Relaxed crystal structures

TaMnSb2 (P-3m1), relaxed in r2SCAN:
{"group": "P-3m1", "cell": {"a": 4.021, "c": 6.234}, "sites": [["Ta", "1a", 0, 0, 0], ["Mn", "1b", 0, 0, 0.5], ["Sb", "2d", "1/3", "2/3", 0.258]]}

HfMnSb (P63/mmc), relaxed in r2SCAN:
{"group": "P6_3/mmc", "cell": {"a": 4.701, "c": 5.948}, "sites": [["Hf", "2a", 0, 0, 0], ["Mn", "2d", "1/3", "2/3", 0.75], ["Sb", "2c", "1/3", "2/3", 0.25]]}

HfMnSb (Pnma), relaxed in r2SCAN:
{"group": "Pnma", "cell": {"a": 6.93, "b": 4.007, "c": 8.245}, "sites": [["Hf", "4c", 0.038, 0.25, 0.6674], ["Mn", "4c", 0.1395, 0.25, 0.0601], ["Sb", "4c", 0.762, 0.25, 0.1341]]}

WMn4Ni (P4/mmm), relaxed in r2SCAN:
{"group": "P4/mmm", "cell": {"a": 3.001, "c": 9.013}, "sites": [["W", "1a", 0, 0, 0], ["Mn", "2h", 0.5, 0.5, 0.1784], ["Mn", "2g", 0, 0, 0.3446], ["Ni", "1d", 0.5, 0.5, 0.5]]}

TaMn4Ni (P4/mmm), relaxed in r2SCAN:
{"group": "P4/mmm", "cell": {"a": 2.921, "c": 10.022}, "sites": [["Ta", "1a", 0, 0, 0], ["Mn", "2h", 0.5, 0.5, 0.1917], ["Mn", "2g", 0, 0, 0.3535], ["Ni", "1d", 0.5, 0.5, 0.5]]}

Ta2Mn3Ni (P4/mmm), relaxed in r2SCAN:
{"group": "P4/mmm", "cell": {"a": 2.877, "c": 10.678}, "sites": [["Ni", "1a", 0, 0, 0], ["Mn", "2h", 0.5, 0.5, 0.1395], ["Ta", "2g", 0, 0, 0.3198], ["Mn", "1d", 0.5, 0.5, 0.5]]}

WMn8Ni (P4/m), relaxed in r2SCAN:
{"group": "P4/m", "cell": {"a": 6.841, "c": 3.035}, "sites": [["W", "1a", 0, 0, 0], ["Ni", "1d", 0.5, 0.5, 0.5], ["Mn", "4j", 0.2173, 0.3974, 0], ["Mn", "4k", 0.3036, 0.0909, 0.5]]}

Mn3BiSb (P-6m2), relaxed in r2SCAN:
{"group": "P-6m2", "cell": {"a": 4.559, "c": 5.879}, "sites": [["Mn", "2g", 0, 0, 0.2536], ["Mn", "1e", "2/3", "1/3", 0], ["Sb", "1c", "1/3", "2/3", 0], ["Bi", "1f", "2/3", "1/3", 0.5]]}

HfMn5Ni (I4mm), relaxed in r2SCAN:
{"group": "I4mm", "cell": {"a": 3.021, "c": 22.668}, "sites": [["Hf", "2a", 0, 0, 0], ["Mn", "2a", 0, 0, 0.5865], ["Mn", "2a", 0, 0, 0.1528], ["Ni", "2a", 0, 0, 0.7157], ["Mn", "2a", 0, 0, 0.276], ["Mn", "2a", 0, 0, 0.8439], ["Mn", "2a", 0, 0, 0.4128]]}

TaMnNi2 (I4/mmm), relaxed in PBE:
{"group": "I4/mmm", "cell": {"a": 3.666, "c": 7.589}, "sites": [["Ta", "2a", 0, 0, 0], ["Mn", "2b", 0, 0, 0.5], ["Ni", "4d", 0, 0.5, 0.25]]}

TaMnNi2 (I-4m2), relaxed in PBE:
{"group": "I-4m2", "cell": {"a": 3.666, "c": 7.723}, "sites": [["Ta", "2a", 0, 0, 0], ["Ni", "2b", 0, 0, 0.5], ["Mn", "2c", 0, 0.5, 0.25], ["Ni", "2d", 0, 0.5, 0.75]]}

TaMnNi2 (I-4m2), relaxed in r2SCAN:
{"group": "I-4m2", "cell": {"a": 3.633, "c": 7.784}, "sites": [["Ta", "2a", 0, 0, 0], ["Ni", "2b", 0, 0, 0.5], ["Mn", "2c", 0, 0.5, 0.25], ["Ni", "2d", 0, 0.5, 0.75]]}
